Relaxed structures from a DFT study of the reaction SiH4(g) → SiH3* + H* (dissociative adsorption) at neighbouring atoms of two dimers in one row (bare Si and bare Si) on otherwise H-covered Si(001)-2×1

They can include metastable forms and reference structures, such as a clean host or a free molecule. Learned potentials proposed many of the starting structures, and made any amorphous part.

A slab (H50Si113), relaxed in r2SCAN+rVV10 with the first 64 atoms held:
163
Lattice="15.3748 0 0 0 15.3748 0 0 0 25" pbc="T T F"
H 1.922 0.789 6
H 5.766 0.789 6
H 9.609 0.789 6
H 13.453 0.789 6
H 1.922 3.055 6
H 5.766 3.055 6
H 9.609 3.055 6
H 13.453 3.055 6
H 1.922 4.633 6
H 5.766 4.633 6
H 9.609 4.633 6
H 13.453 4.633 6
H 1.922 6.899 6
H 5.766 6.899 6
H 9.609 6.899 6
H 13.453 6.899 6
H 1.922 8.476 6
H 5.766 8.476 6
H 9.609 8.476 6
H 13.453 8.476 6
H 1.922 10.742 6
H 5.766 10.742 6
H 9.609 10.742 6
H 13.453 10.742 6
H 1.922 12.32 6
H 5.766 12.32 6
H 9.609 12.32 6
H 13.453 12.32 6
H 1.922 14.586 6
H 5.766 14.586 6
H 9.609 14.586 6
H 13.453 14.586 6
Si 1.922 1.922 6.968
Si 5.766 1.922 6.968
Si 9.609 1.922 6.968
Si 13.453 1.922 6.968
Si 1.922 5.766 6.968
Si 5.766 5.766 6.968
Si 9.609 5.766 6.968
Si 13.453 5.766 6.968
Si 1.922 9.609 6.968
Si 5.766 9.609 6.968
Si 9.609 9.609 6.968
Si 13.453 9.609 6.968
Si 1.922 13.453 6.968
Si 5.766 13.453 6.968
Si 9.609 13.453 6.968
Si 13.453 13.453 6.968
Si 0 1.922 8.327
Si 3.844 1.922 8.327
Si 7.687 1.922 8.327
Si 11.531 1.922 8.327
Si 0 5.766 8.327
Si 3.844 5.766 8.327
Si 7.687 5.766 8.327
Si 11.531 5.766 8.327
Si 0 9.609 8.327
Si 3.844 9.609 8.327
Si 7.687 9.609 8.327
Si 11.531 9.609 8.327
Si 0 13.453 8.327
Si 3.844 13.453 8.327
Si 7.687 13.453 8.327
Si 11.531 13.453 8.327
Si 7.656 0 9.688
Si 11.561 0 9.686
Si 15.34 -0.001 9.686
Si 3.871 3.843 9.681
Si 7.65 3.844 9.682
Si 11.561 3.845 9.684
Si 15.341 3.843 9.682
Si 3.878 7.688 9.684
Si 7.657 7.687 9.683
Si 11.571 7.685 9.678
Si 15.344 7.688 9.683
Si 3.875 11.533 9.681
Si 7.652 11.53 9.686
Si 11.561 11.531 9.685
Si 15.341 11.532 9.684
Si 3.883 15.373 9.69
Si 9.618 7.694 10.948
Si 1.919 3.84 10.958
Si 9.602 3.835 10.959
Si 1.924 7.69 10.959
Si 1.922 11.534 10.957
Si 9.607 11.543 10.96
Si 1.923 15.371 10.958
Si 9.608 15.364 10.964
Si 5.758 3.834 11.12
Si 13.452 3.837 11.122
Si 5.769 7.698 11.124
Si 13.455 7.693 11.124
Si 5.757 11.545 11.124
Si 13.452 11.539 11.123
Si 5.773 15.362 11.139
Si 13.45 15.368 11.128
Si 1.921 1.919 12.274
Si 9.606 1.915 12.277
Si 1.918 5.765 12.27
Si 9.619 5.773 12.265
Si 1.924 9.612 12.275
Si 9.627 9.61 12.268
Si 9.587 13.45 12.296
Si 1.923 13.452 12.279
Si 5.766 1.919 12.53
Si 13.45 1.917 12.527
Si 5.739 5.765 12.507
Si 13.46 5.763 12.513
Si 5.766 9.623 12.519
Si 13.454 9.62 12.522
Si 13.435 13.451 12.539
Si 5.798 13.445 12.557
Si 7.764 5.723 13.745
Si 7.796 9.793 13.746
Si 0.107 1.917 13.767
Si 3.733 1.917 13.768
Si 7.795 1.903 13.773
Si 11.419 1.907 13.769
Si 0.106 5.761 13.764
Si 3.724 5.762 13.772
Si 11.436 5.754 13.759
Si 0.107 9.618 13.761
Si 3.738 9.617 13.771
Si 11.432 9.669 13.769
Si 3.744 13.45 13.765
Si 7.817 13.354 13.829
Si 11.401 13.429 13.78
Si 0.103 13.451 13.765
Si 8.49 7.762 14.625
Si 10.867 7.71 14.936
Si 0.713 3.84 14.986
Si 3.122 3.838 14.988
Si 8.419 3.829 14.992
Si 10.825 3.838 14.985
Si 0.701 7.69 14.974
Si 3.105 7.691 14.976
Si 0.717 11.534 14.989
Si 3.125 11.536 14.992
Si 10.713 11.538 15.019
Si 8.389 15.339 14.985
Si 0.717 15.37 14.987
Si 3.126 15.368 14.987
Si 10.8 15.361 14.987
Si 8.286 11.518 15.299
H 5.924 9.026 16.308
H 11.396 11.523 16.35
H 0.182 0 16.381
H 3.659 0.001 16.382
H 7.873 0.011 16.387
H 11.34 0.004 16.38
H 0.178 3.845 16.38
H 3.658 3.847 16.382
H 7.875 3.867 16.383
H 11.354 3.855 16.381
H 0.175 7.687 16.372
H 3.604 7.678 16.385
H 11.203 7.689 16.391
H 8.118 7.956 16.416
H 0.178 11.527 16.382
H 3.662 11.526 16.386
H 6.208 6.724 17.132
Si 6.74 8.104 17.116
H 7.035 8.607 18.474

A slab (H50Si113), relaxed in r2SCAN+rVV10 with the first 64 atoms held:
163
Lattice="15.3748 0 0 0 15.3748 0 0 0 25" pbc="T T F"
H 1.922 0.789 6
H 5.766 0.789 6
H 9.609 0.789 6
H 13.453 0.789 6
H 1.922 3.055 6
H 5.766 3.055 6
H 9.609 3.055 6
H 13.453 3.055 6
H 1.922 4.633 6
H 5.766 4.633 6
H 9.609 4.633 6
H 13.453 4.633 6
H 1.922 6.899 6
H 5.766 6.899 6
H 9.609 6.899 6
H 13.453 6.899 6
H 1.922 8.476 6
H 5.766 8.476 6
H 9.609 8.476 6
H 13.453 8.476 6
H 1.922 10.742 6
H 5.766 10.742 6
H 9.609 10.742 6
H 13.453 10.742 6
H 1.922 12.32 6
H 5.766 12.32 6
H 9.609 12.32 6
H 13.453 12.32 6
H 1.922 14.586 6
H 5.766 14.586 6
H 9.609 14.586 6
H 13.453 14.586 6
Si 1.922 1.922 6.968
Si 5.766 1.922 6.968
Si 9.609 1.922 6.968
Si 13.453 1.922 6.968
Si 1.922 5.766 6.968
Si 5.766 5.766 6.968
Si 9.609 5.766 6.968
Si 13.453 5.766 6.968
Si 1.922 9.609 6.968
Si 5.766 9.609 6.968
Si 9.609 9.609 6.968
Si 13.453 9.609 6.968
Si 1.922 13.453 6.968
Si 5.766 13.453 6.968
Si 9.609 13.453 6.968
Si 13.453 13.453 6.968
Si 0 1.922 8.327
Si 3.844 1.922 8.327
Si 7.687 1.922 8.327
Si 11.531 1.922 8.327
Si 0 5.766 8.327
Si 3.844 5.766 8.327
Si 7.687 5.766 8.327
Si 11.531 5.766 8.327
Si 0 9.609 8.327
Si 3.844 9.609 8.327
Si 7.687 9.609 8.327
Si 11.531 9.609 8.327
Si 0 13.453 8.327
Si 3.844 13.453 8.327
Si 7.687 13.453 8.327
Si 11.531 13.453 8.327
Si 7.656 0 9.688
Si 11.561 0 9.686
Si 15.34 0 9.686
Si 3.871 3.843 9.68
Si 7.65 3.844 9.682
Si 11.563 3.844 9.682
Si 15.341 3.843 9.682
Si 3.878 7.688 9.684
Si 7.657 7.687 9.683
Si 11.571 7.686 9.678
Si 15.344 7.688 9.683
Si 3.875 11.533 9.682
Si 7.651 11.53 9.687
Si 11.559 11.531 9.686
Si 15.34 11.532 9.684
Si 3.883 15.373 9.69
Si 9.618 7.694 10.948
Si 1.92 3.841 10.959
Si 9.604 3.832 10.955
Si 1.923 7.69 10.959
Si 1.921 11.534 10.957
Si 9.605 11.541 10.962
Si 1.923 15.372 10.958
Si 9.608 15.363 10.964
Si 5.758 3.834 11.12
Si 13.452 3.836 11.122
Si 5.769 7.699 11.125
Si 13.455 7.694 11.124
Si 5.757 11.545 11.125
Si 13.451 11.54 11.123
Si 5.773 15.363 11.139
Si 13.45 15.368 11.128
Si 1.921 1.919 12.275
Si 9.606 1.915 12.277
Si 1.918 5.765 12.271
Si 9.622 5.769 12.258
Si 1.923 9.612 12.275
Si 9.624 9.607 12.274
Si 9.587 13.45 12.295
Si 1.923 13.452 12.279
Si 5.766 1.919 12.53
Si 13.449 1.917 12.527
Si 5.739 5.766 12.505
Si 13.46 5.762 12.511
Si 5.766 9.623 12.522
Si 13.451 9.62 12.522
Si 13.434 13.451 12.539
Si 5.797 13.446 12.557
Si 7.769 5.725 13.734
Si 0.107 1.917 13.767
Si 3.734 1.917 13.768
Si 7.795 1.905 13.774
Si 11.419 1.908 13.77
Si 0.105 5.761 13.763
Si 3.725 5.763 13.773
Si 11.435 5.753 13.755
Si 0.105 9.619 13.761
Si 3.736 9.617 13.772
Si 11.431 9.669 13.773
Si 7.793 9.798 13.757
Si 7.817 13.356 13.827
Si 11.401 13.429 13.78
Si 0.102 13.452 13.765
Si 3.743 13.45 13.765
Si 8.493 7.761 14.62
Si 10.869 7.708 14.937
Si 0.713 3.84 14.986
Si 3.122 3.838 14.988
Si 8.419 3.834 14.989
Si 10.824 3.839 14.984
Si 0.696 7.691 14.973
Si 3.099 7.692 14.976
Si 0.715 11.534 14.989
Si 3.124 11.537 14.993
Si 10.71 11.54 15.021
Si 8.388 15.341 14.984
Si 0.717 15.37 14.987
Si 3.125 15.369 14.987
Si 10.799 15.361 14.988
Si 8.283 11.528 15.306
H 5.938 8.957 16.261
H 0.181 0 16.381
H 3.658 0.001 16.382
H 7.873 0.011 16.386
H 11.339 0.004 16.38
H 0.178 3.846 16.38
H 3.659 3.848 16.382
H 7.875 3.877 16.38
H 11.352 3.858 16.381
H 0.172 7.687 16.371
H 3.593 7.681 16.388
H 11.203 7.681 16.392
H 8.107 7.847 16.405
H 0.176 11.527 16.381
H 3.66 11.526 16.387
H 11.395 11.526 16.351
H 6.13 6.56 16.815
Si 6.673 7.921 17.004
H 6.881 8.256 18.429

A slab (H50Si113), relaxed in r2SCAN+rVV10 with the first 64 atoms held:
163
Lattice="15.3748 0 0 0 15.3748 0 0 0 25" pbc="T T F"
H 1.922 0.789 6
H 5.766 0.789 6
H 9.609 0.789 6
H 13.453 0.789 6
H 1.922 3.055 6
H 5.766 3.055 6
H 9.609 3.055 6
H 13.453 3.055 6
H 1.922 4.633 6
H 5.766 4.633 6
H 9.609 4.633 6
H 13.453 4.633 6
H 1.922 6.899 6
H 5.766 6.899 6
H 9.609 6.899 6
H 13.453 6.899 6
H 1.922 8.476 6
H 5.766 8.476 6
H 9.609 8.476 6
H 13.453 8.476 6
H 1.922 10.742 6
H 5.766 10.742 6
H 9.609 10.742 6
H 13.453 10.742 6
H 1.922 12.32 6
H 5.766 12.32 6
H 9.609 12.32 6
H 13.453 12.32 6
H 1.922 14.586 6
H 5.766 14.586 6
H 9.609 14.586 6
H 13.453 14.586 6
Si 1.922 1.922 6.968
Si 5.766 1.922 6.968
Si 9.609 1.922 6.968
Si 13.453 1.922 6.968
Si 1.922 5.766 6.968
Si 5.766 5.766 6.968
Si 9.609 5.766 6.968
Si 13.453 5.766 6.968
Si 1.922 9.609 6.968
Si 5.766 9.609 6.968
Si 9.609 9.609 6.968
Si 13.453 9.609 6.968
Si 1.922 13.453 6.968
Si 5.766 13.453 6.968
Si 9.609 13.453 6.968
Si 13.453 13.453 6.968
Si 0 1.922 8.327
Si 3.844 1.922 8.327
Si 7.687 1.922 8.327
Si 11.531 1.922 8.327
Si 0 5.766 8.327
Si 3.844 5.766 8.327
Si 7.687 5.766 8.327
Si 11.531 5.766 8.327
Si 0 9.609 8.327
Si 3.844 9.609 8.327
Si 7.687 9.609 8.327
Si 11.531 9.609 8.327
Si 0 13.453 8.327
Si 3.844 13.453 8.327
Si 7.687 13.453 8.327
Si 11.531 13.453 8.327
Si 3.876 0 9.683
Si 7.655 0 9.684
Si 11.567 0 9.681
Si 15.343 0 9.683
Si 3.875 3.843 9.683
Si 7.654 3.844 9.684
Si 11.566 3.843 9.681
Si 15.343 3.843 9.683
Si 3.875 7.687 9.684
Si 7.656 7.688 9.687
Si 11.561 7.688 9.686
Si 15.342 7.687 9.684
Si 3.875 11.531 9.684
Si 7.655 11.53 9.687
Si 11.56 11.53 9.687
Si 15.341 11.531 9.684
Si 1.922 0 10.958
Si 9.613 0.001 10.953
Si 1.922 3.844 10.958
Si 9.611 3.842 10.953
Si 1.921 7.688 10.959
Si 9.608 7.692 10.967
Si 1.921 11.531 10.959
Si 9.607 11.529 10.967
Si 5.765 0.001 11.124
Si 13.454 0 11.124
Si 5.764 3.842 11.124
Si 13.454 3.842 11.123
Si 5.764 7.688 11.125
Si 13.453 7.687 11.125
Si 5.763 11.531 11.126
Si 13.452 11.532 11.125
Si 1.922 1.922 12.274
Si 9.611 1.921 12.269
Si 1.921 5.765 12.274
Si 9.613 5.765 12.27
Si 1.922 9.609 12.276
Si 9.616 9.611 12.298
Si 1.921 13.453 12.274
Si 9.612 13.455 12.273
Si 5.765 1.921 12.527
Si 13.453 1.922 12.526
Si 5.758 5.765 12.523
Si 13.454 5.763 12.523
Si 5.752 9.608 12.528
Si 13.456 9.61 12.526
Si 5.76 13.454 12.525
Si 13.453 13.455 12.526
Si 0.109 1.922 13.767
Si 3.734 1.922 13.768
Si 7.798 1.92 13.762
Si 11.422 1.921 13.765
Si 0.107 5.763 13.765
Si 3.731 5.765 13.769
Si 7.789 5.752 13.754
Si 11.425 5.762 13.764
Si 0.109 9.61 13.767
Si 3.729 9.609 13.777
Si 7.771 9.611 13.777
Si 11.437 9.612 13.781
Si 0.108 13.454 13.766
Si 3.732 13.453 13.769
Si 7.79 13.46 13.76
Si 11.424 13.454 13.767
Si 8.424 7.68 14.916
Si 8.414 11.535 14.937
Si 0.717 0 14.986
Si 3.125 0 14.988
Si 8.405 0.002 14.985
Si 10.813 0 14.986
Si 0.717 3.843 14.987
Si 3.125 3.843 14.988
Si 8.405 3.839 14.984
Si 10.813 3.843 14.985
Si 0.71 7.686 14.984
Si 3.116 7.685 14.99
Si 10.822 7.684 14.983
Si 0.714 11.532 14.987
Si 3.122 11.534 14.992
Si 10.814 11.534 14.989
H 5.903 9.535 16.287
H 0.181 -0.001 16.38
H 3.66 0.001 16.381
H 7.869 0.007 16.378
H 11.348 0.003 16.38
H 0.18 3.843 16.38
H 3.663 3.848 16.382
H 7.867 3.842 16.376
H 11.347 3.843 16.379
H 0.173 7.685 16.378
H 3.635 7.68 16.39
H 11.335 7.673 16.384
H 0.175 11.532 16.379
H 3.655 11.538 16.387
H 11.338 11.545 16.386
H 8.059 9.498 17.392
Si 6.591 9.39 17.594
H 6.255 8.074 18.187
H 6.132 10.463 18.508

A slab (H50Si113), relaxed in r2SCAN+rVV10 with the first 64 atoms held:
163
Lattice="15.3748 0 0 0 15.3748 0 0 0 25" pbc="T T F"
H 1.922 0.789 6
H 5.766 0.789 6
H 9.609 0.789 6
H 13.453 0.789 6
H 1.922 3.055 6
H 5.766 3.055 6
H 9.609 3.055 6
H 13.453 3.055 6
H 1.922 4.633 6
H 5.766 4.633 6
H 9.609 4.633 6
H 13.453 4.633 6
H 1.922 6.899 6
H 5.766 6.899 6
H 9.609 6.899 6
H 13.453 6.899 6
H 1.922 8.476 6
H 5.766 8.476 6
H 9.609 8.476 6
H 13.453 8.476 6
H 1.922 10.742 6
H 5.766 10.742 6
H 9.609 10.742 6
H 13.453 10.742 6
H 1.922 12.32 6
H 5.766 12.32 6
H 9.609 12.32 6
H 13.453 12.32 6
H 1.922 14.586 6
H 5.766 14.586 6
H 9.609 14.586 6
H 13.453 14.586 6
Si 1.922 1.922 6.968
Si 5.766 1.922 6.968
Si 9.609 1.922 6.968
Si 13.453 1.922 6.968
Si 1.922 5.766 6.968
Si 5.766 5.766 6.968
Si 9.609 5.766 6.968
Si 13.453 5.766 6.968
Si 1.922 9.609 6.968
Si 5.766 9.609 6.968
Si 9.609 9.609 6.968
Si 13.453 9.609 6.968
Si 1.922 13.453 6.968
Si 5.766 13.453 6.968
Si 9.609 13.453 6.968
Si 13.453 13.453 6.968
Si 0 1.922 8.327
Si 3.844 1.922 8.327
Si 7.687 1.922 8.327
Si 11.531 1.922 8.327
Si 0 5.766 8.327
Si 3.844 5.766 8.327
Si 7.687 5.766 8.327
Si 11.531 5.766 8.327
Si 0 9.609 8.327
Si 3.844 9.609 8.327
Si 7.687 9.609 8.327
Si 11.531 9.609 8.327
Si 0 13.453 8.327
Si 3.844 13.453 8.327
Si 7.687 13.453 8.327
Si 11.531 13.453 8.327
Si 7.656 0 9.688
Si 11.561 0 9.686
Si 15.34 -0.001 9.686
Si 3.871 3.843 9.681
Si 7.65 3.845 9.682
Si 11.561 3.845 9.684
Si 15.341 3.843 9.682
Si 3.878 7.688 9.684
Si 7.657 7.687 9.683
Si 11.571 7.685 9.678
Si 15.344 7.688 9.683
Si 3.875 11.533 9.681
Si 7.652 11.531 9.686
Si 11.561 11.531 9.685
Si 15.341 11.532 9.684
Si 3.883 15.373 9.69
Si 9.618 7.695 10.948
Si 1.919 3.841 10.958
Si 9.602 3.835 10.959
Si 1.924 7.69 10.959
Si 1.922 11.534 10.957
Si 9.607 11.544 10.959
Si 1.923 15.372 10.958
Si 9.608 15.364 10.964
Si 5.758 3.834 11.12
Si 13.452 3.837 11.122
Si 5.769 7.698 11.125
Si 13.455 7.693 11.124
Si 5.757 11.545 11.124
Si 13.452 11.54 11.123
Si 5.773 15.362 11.139
Si 13.45 15.368 11.128
Si 1.92 1.919 12.274
Si 9.606 1.915 12.277
Si 1.918 5.765 12.271
Si 9.619 5.774 12.265
Si 1.925 9.612 12.275
Si 9.627 9.611 12.267
Si 9.587 13.45 12.295
Si 1.923 13.452 12.278
Si 5.766 1.919 12.53
Si 13.449 1.917 12.527
Si 5.739 5.765 12.507
Si 13.46 5.763 12.513
Si 5.767 9.623 12.519
Si 13.454 9.62 12.522
Si 13.435 13.451 12.539
Si 5.798 13.445 12.557
Si 7.763 5.723 13.746
Si 7.797 9.793 13.745
Si 0.107 1.917 13.767
Si 3.733 1.917 13.768
Si 7.795 1.902 13.773
Si 11.419 1.908 13.77
Si 0.106 5.761 13.764
Si 3.724 5.762 13.772
Si 11.435 5.754 13.759
Si 0.107 9.618 13.761
Si 3.738 9.617 13.771
Si 11.432 9.669 13.769
Si 7.817 13.352 13.829
Si 11.401 13.429 13.78
Si 0.103 13.451 13.765
Si 3.744 13.45 13.765
Si 8.49 7.762 14.626
Si 10.867 7.71 14.936
Si 0.713 3.84 14.986
Si 3.121 3.837 14.988
Si 8.419 3.828 14.992
Si 10.825 3.838 14.985
Si 0.701 7.69 14.974
Si 3.105 7.691 14.976
Si 0.716 11.534 14.989
Si 3.125 11.536 14.992
Si 10.711 11.538 15.019
Si 8.389 15.338 14.984
Si 0.717 15.37 14.986
Si 3.126 15.368 14.987
Si 10.8 15.361 14.987
Si 8.284 11.518 15.3
H 5.926 9.02 16.298
H 11.395 11.523 16.349
H 0.182 0 16.381
H 3.659 0.001 16.382
H 7.873 0.011 16.386
H 11.34 0.004 16.38
H 0.177 3.845 16.38
H 3.657 3.846 16.383
H 7.875 3.867 16.383
H 11.353 3.855 16.382
H 0.176 7.688 16.372
H 3.604 7.679 16.385
H 11.205 7.691 16.39
H 8.12 7.954 16.416
H 0.177 11.526 16.381
H 3.661 11.528 16.386
H 6.205 6.715 17.121
Si 6.736 8.094 17.108
H 7.026 8.595 18.469

A slab (H50Si113), relaxed in r2SCAN+rVV10 with the first 64 atoms held:
163
Lattice="15.3748 0 0 0 15.3748 0 0 0 25" pbc="T T F"
H 1.922 0.789 6
H 5.766 0.789 6
H 9.609 0.789 6
H 13.453 0.789 6
H 1.922 3.055 6
H 5.766 3.055 6
H 9.609 3.055 6
H 13.453 3.055 6
H 1.922 4.633 6
H 5.766 4.633 6
H 9.609 4.633 6
H 13.453 4.633 6
H 1.922 6.899 6
H 5.766 6.899 6
H 9.609 6.899 6
H 13.453 6.899 6
H 1.922 8.476 6
H 5.766 8.476 6
H 9.609 8.476 6
H 13.453 8.476 6
H 1.922 10.742 6
H 5.766 10.742 6
H 9.609 10.742 6
H 13.453 10.742 6
H 1.922 12.32 6
H 5.766 12.32 6
H 9.609 12.32 6
H 13.453 12.32 6
H 1.922 14.586 6
H 5.766 14.586 6
H 9.609 14.586 6
H 13.453 14.586 6
Si 1.922 1.922 6.968
Si 5.766 1.922 6.968
Si 9.609 1.922 6.968
Si 13.453 1.922 6.968
Si 1.922 5.766 6.968
Si 5.766 5.766 6.968
Si 9.609 5.766 6.968
Si 13.453 5.766 6.968
Si 1.922 9.609 6.968
Si 5.766 9.609 6.968
Si 9.609 9.609 6.968
Si 13.453 9.609 6.968
Si 1.922 13.453 6.968
Si 5.766 13.453 6.968
Si 9.609 13.453 6.968
Si 13.453 13.453 6.968
Si 0 1.922 8.327
Si 3.844 1.922 8.327
Si 7.687 1.922 8.327
Si 11.531 1.922 8.327
Si 0 5.766 8.327
Si 3.844 5.766 8.327
Si 7.687 5.766 8.327
Si 11.531 5.766 8.327
Si 0 9.609 8.327
Si 3.844 9.609 8.327
Si 7.687 9.609 8.327
Si 11.531 9.609 8.327
Si 0 13.453 8.327
Si 3.844 13.453 8.327
Si 7.687 13.453 8.327
Si 11.531 13.453 8.327
Si 7.656 0 9.687
Si 11.561 0 9.686
Si 15.34 0 9.686
Si 3.871 3.843 9.68
Si 7.65 3.844 9.682
Si 11.562 3.844 9.683
Si 15.341 3.843 9.682
Si 3.878 7.688 9.684
Si 7.657 7.687 9.683
Si 11.571 7.685 9.678
Si 15.344 7.688 9.683
Si 3.875 11.533 9.682
Si 7.652 11.53 9.687
Si 11.559 11.531 9.685
Si 15.34 11.532 9.684
Si 3.883 15.373 9.69
Si 9.618 7.695 10.948
Si 1.92 3.841 10.958
Si 9.604 3.833 10.956
Si 1.924 7.69 10.959
Si 1.921 11.534 10.957
Si 9.606 11.541 10.962
Si 1.923 15.372 10.957
Si 9.609 15.363 10.964
Si 5.758 3.834 11.12
Si 13.452 3.836 11.122
Si 5.769 7.7 11.126
Si 13.455 7.694 11.124
Si 5.758 11.544 11.125
Si 13.451 11.54 11.123
Si 5.773 15.362 11.139
Si 13.45 15.368 11.128
Si 1.921 1.919 12.274
Si 9.606 1.915 12.276
Si 1.918 5.765 12.271
Si 9.623 5.771 12.259
Si 1.924 9.613 12.275
Si 9.621 9.608 12.273
Si 9.587 13.45 12.295
Si 1.923 13.453 12.278
Si 5.766 1.919 12.529
Si 13.449 1.917 12.527
Si 5.739 5.766 12.506
Si 13.46 5.763 12.512
Si 5.768 9.623 12.524
Si 13.45 9.62 12.522
Si 13.434 13.451 12.539
Si 5.798 13.446 12.557
Si 7.769 5.724 13.736
Si 0.107 1.917 13.766
Si 3.733 1.917 13.768
Si 7.795 1.904 13.773
Si 11.419 1.907 13.769
Si 0.105 5.761 13.763
Si 3.725 5.764 13.774
Si 11.435 5.754 13.757
Si 0.104 9.619 13.76
Si 3.737 9.618 13.772
Si 11.429 9.67 13.771
Si 7.794 9.797 13.759
Si 7.818 13.353 13.827
Si 11.4 13.429 13.78
Si 0.102 13.452 13.764
Si 3.744 13.451 13.765
Si 8.491 7.76 14.627
Si 10.867 7.709 14.937
Si 0.713 3.84 14.986
Si 3.121 3.838 14.988
Si 8.419 3.832 14.989
Si 10.825 3.838 14.983
Si 0.696 7.691 14.973
Si 3.099 7.692 14.976
Si 0.715 11.535 14.989
Si 3.124 11.537 14.993
Si 10.707 11.539 15.021
Si 8.388 15.339 14.983
Si 0.717 15.37 14.986
Si 3.125 15.369 14.987
Si 10.799 15.361 14.987
Si 8.28 11.528 15.311
H 5.932 8.988 16.315
H 11.396 11.524 16.349
H 0.181 0 16.38
H 3.658 0.001 16.382
H 7.872 0.011 16.385
H 11.338 0.005 16.379
H 0.178 3.846 16.38
H 3.657 3.847 16.383
H 7.873 3.875 16.379
H 11.352 3.856 16.38
H 0.172 7.687 16.371
H 3.592 7.682 16.388
H 11.206 7.685 16.391
H 8.099 7.874 16.42
H 0.175 11.527 16.381
H 3.659 11.529 16.387
H 6.121 6.58 16.819
Si 6.671 7.934 17.031
H 6.883 8.235 18.464

A slab (H50Si113), relaxed in r2SCAN+rVV10 with the first 64 atoms held:
163
Lattice="15.3748 0 0 0 15.3748 0 0 0 25" pbc="T T F"
H 1.922 0.789 6
H 5.766 0.789 6
H 9.609 0.789 6
H 13.453 0.789 6
H 1.922 3.055 6
H 5.766 3.055 6
H 9.609 3.055 6
H 13.453 3.055 6
H 1.922 4.633 6
H 5.766 4.633 6
H 9.609 4.633 6
H 13.453 4.633 6
H 1.922 6.899 6
H 5.766 6.899 6
H 9.609 6.899 6
H 13.453 6.899 6
H 1.922 8.476 6
H 5.766 8.476 6
H 9.609 8.476 6
H 13.453 8.476 6
H 1.922 10.742 6
H 5.766 10.742 6
H 9.609 10.742 6
H 13.453 10.742 6
H 1.922 12.32 6
H 5.766 12.32 6
H 9.609 12.32 6
H 13.453 12.32 6
H 1.922 14.586 6
H 5.766 14.586 6
H 9.609 14.586 6
H 13.453 14.586 6
Si 1.922 1.922 6.968
Si 5.766 1.922 6.968
Si 9.609 1.922 6.968
Si 13.453 1.922 6.968
Si 1.922 5.766 6.968
Si 5.766 5.766 6.968
Si 9.609 5.766 6.968
Si 13.453 5.766 6.968
Si 1.922 9.609 6.968
Si 5.766 9.609 6.968
Si 9.609 9.609 6.968
Si 13.453 9.609 6.968
Si 1.922 13.453 6.968
Si 5.766 13.453 6.968
Si 9.609 13.453 6.968
Si 13.453 13.453 6.968
Si 0 1.922 8.327
Si 3.844 1.922 8.327
Si 7.687 1.922 8.327
Si 11.531 1.922 8.327
Si 0 5.766 8.327
Si 3.844 5.766 8.327
Si 7.687 5.766 8.327
Si 11.531 5.766 8.327
Si 0 9.609 8.327
Si 3.844 9.609 8.327
Si 7.687 9.609 8.327
Si 11.531 9.609 8.327
Si 0 13.453 8.327
Si 3.844 13.453 8.327
Si 7.687 13.453 8.327
Si 11.531 13.453 8.327
Si 3.876 0 9.683
Si 7.654 0 9.684
Si 11.566 0 9.681
Si 15.343 0 9.683
Si 3.876 3.843 9.683
Si 7.655 3.844 9.684
Si 11.566 3.843 9.682
Si 15.343 3.843 9.683
Si 3.875 7.687 9.684
Si 7.655 7.688 9.686
Si 11.562 7.688 9.686
Si 15.342 7.687 9.684
Si 3.875 11.531 9.684
Si 7.656 11.53 9.686
Si 11.562 11.53 9.686
Si 15.342 11.531 9.684
Si 1.922 0 10.958
Si 9.611 0.003 10.953
Si 1.922 3.844 10.958
Si 9.611 3.841 10.954
Si 1.922 7.688 10.959
Si 9.607 7.689 10.965
Si 1.921 11.531 10.959
Si 9.607 11.528 10.967
Si 5.764 0.002 11.124
Si 13.454 0.002 11.122
Si 5.764 3.842 11.124
Si 13.454 3.843 11.124
Si 5.764 7.687 11.126
Si 13.453 7.686 11.124
Si 5.764 11.531 11.125
Si 13.453 11.532 11.125
Si 1.922 1.922 12.274
Si 9.61 1.922 12.271
Si 1.921 5.766 12.274
Si 9.613 5.764 12.272
Si 1.922 9.609 12.276
Si 9.617 9.608 12.296
Si 1.921 13.453 12.274
Si 9.614 13.455 12.271
Si 5.764 1.922 12.527
Si 13.453 1.922 12.526
Si 5.759 5.764 12.524
Si 13.455 5.763 12.525
Si 5.752 9.61 12.528
Si 13.458 9.608 12.524
Si 5.758 13.454 12.523
Si 13.455 13.456 12.522
Si 0.109 1.922 13.767
Si 3.734 1.922 13.768
Si 7.798 1.921 13.763
Si 11.422 1.922 13.765
Si 0.108 5.765 13.767
Si 3.732 5.766 13.77
Si 7.79 5.754 13.758
Si 11.426 5.762 13.765
Si 0.108 9.608 13.766
Si 3.728 9.61 13.778
Si 7.772 9.606 13.776
Si 11.439 9.607 13.777
Si 0.107 13.456 13.765
Si 3.731 13.453 13.771
Si 7.789 13.466 13.755
Si 11.427 13.458 13.763
Si 8.424 7.68 14.928
Si 8.433 11.538 14.911
Si 0.716 0.001 14.987
Si 3.124 0.001 14.989
Si 8.406 0.003 14.986
Si 10.814 0.001 14.985
Si 0.717 3.843 14.987
Si 3.125 3.843 14.988
Si 8.406 3.84 14.985
Si 10.813 3.842 14.985
Si 0.714 7.686 14.987
Si 3.122 7.685 14.993
Si 10.823 7.683 14.985
Si 0.707 11.533 14.984
Si 3.113 11.534 14.99
Si 10.828 11.535 14.981
H 5.808 9.719 16.201
H 0.179 0 16.38
H 3.659 0.001 16.383
H 7.867 -0.001 16.378
H 11.349 0.001 16.379
H 0.18 3.843 16.381
H 3.66 3.844 16.382
H 7.868 3.841 16.378
H 11.348 3.842 16.379
H 0.176 7.686 16.38
H 3.652 7.682 16.388
H 11.346 7.674 16.382
H 0.171 11.533 16.377
H 3.629 11.54 16.391
H 11.344 11.546 16.381
Si 6.35 10.15 17.514
H 7.771 9.731 17.616
H 6.238 11.622 17.645
H 5.564 9.501 18.593
